Relaxed structures: CaSi on CdSe(0001)

The contact is strained to fit the semiconductor's face, in one or more orientations, and the learned potential PET-MAD chose the terminations. DFT then relaxed each cell, with the semiconductor's middle held.

A periodic cell with two interfaces (Ca24Cd28Se34Si16), relaxed in r2SCAN:
102
Lattice="8.6923 0 0 -4.3461 7.5277 0 2.2161 -3.4979 42.0344" pbc="T T T"
Se 0 2.509 1.332
Se 4.346 2.509 1.332
Se -2.173 6.273 1.332
Se 2.173 6.273 1.332
Cd 4.346 0 2.212
Cd 8.692 0 2.212
Cd 2.173 3.764 2.212
Cd 6.519 3.764 2.212
Se 4.346 0 4.877
Se 8.692 0 4.877
Se 2.173 3.764 4.877
Se 6.519 3.764 4.877
Cd 0 2.509 5.757
Cd 4.346 2.509 5.757
Cd -2.173 6.273 5.757
Cd 2.173 6.273 5.757
Se -0.368 2.482 8.472
Se 3.978 2.482 8.472
Se -1.811 6.26 8.459
Se 2.535 6.261 8.459
Cd 0.41 0.066 9.182
Cd 4.756 0.066 9.182
Cd 1.754 3.846 9.16
Cd 6.1 3.846 9.16
Se 1.081 0.288 11.896
Se 5.427 0.288 11.897
Se 1.12 4.05 11.894
Se 5.466 4.05 11.894
Ca -1.062 2.17 12.282
Ca 3.284 2.169 12.282
Ca -1.085 5.933 12.286
Ca 3.261 5.933 12.286
Ca 1.098 0.281 14.84
Ca 5.444 0.281 14.84
Ca 1.112 4.045 14.839
Ca 5.459 4.046 14.839
Si -1.069 2.163 15.506
Si 3.277 2.163 15.506
Si -1.067 5.928 15.505
Si 3.279 5.928 15.505
Si 3.274 0.283 17.013
Si 7.621 0.283 17.012
Si -1.065 4.045 17.009
Si 3.281 4.045 17.009
Ca -3.241 5.926 17.848
Ca 1.104 2.165 17.853
Ca 5.45 2.166 17.851
Ca 1.105 5.926 17.85
Ca 3.287 0.278 20.298
Ca 7.633 0.28 20.294
Ca -1.074 4.044 20.299
Ca 3.268 4.042 20.291
Si 1.102 -1.605 21.014
Si 5.453 -1.606 21.024
Si 1.105 2.167 21.03
Si 5.451 2.166 21.023
Si 1.133 0.271 22.455
Si 5.487 0.276 22.456
Si 1.08 4.048 22.481
Si 5.406 4.048 22.467
Ca 3.19 -1.635 23.848
Ca -1.01 2.159 23.829
Ca 7.535 -1.645 23.884
Ca 3.329 2.153 23.864
Se 4.271 0.176 25.901
Se 8.596 0.181 25.928
Se -1.9 3.937 26.024
Se 2.464 3.84 26.174
Ca 2.113 1.194 27.446
Ca 6.438 1.393 27.378
Ca 4.559 -2.22 27.527
Ca 8.859 -2.205 27.571
Se 2.351 -1.26 29.277
Se 6.58 -0.829 29.263
Cd 4.356 0.483 30.14
Cd -0.267 1.26 30.108
Cd 6.52 3.532 30.056
Cd 2.453 2.653 30.34
Se 0.042 0.312 32.676
Se 2.224 4.003 32.684
Se 4.403 0.279 32.811
Se -2.121 4.03 32.753
Cd 2.191 -0.975 33.558
Cd 6.61 -0.983 33.557
Cd 0.052 2.783 33.627
Cd 4.392 2.812 33.624
Se 2.216 -0.989 36.278
Se 6.562 -0.989 36.278
Se 0.043 2.775 36.278
Se 4.389 2.775 36.278
Cd 0.043 0.266 37.158
Cd 4.389 0.266 37.158
Cd -2.13 4.03 37.158
Cd 2.216 4.03 37.158
Se 0.043 0.266 39.822
Se 4.389 0.266 39.822
Se -2.13 4.03 39.822
Se 2.216 4.03 39.822
Cd 2.216 -0.989 40.702
Cd 6.562 -0.989 40.702
Cd 0.043 2.775 40.702
Cd 4.389 2.775 40.702
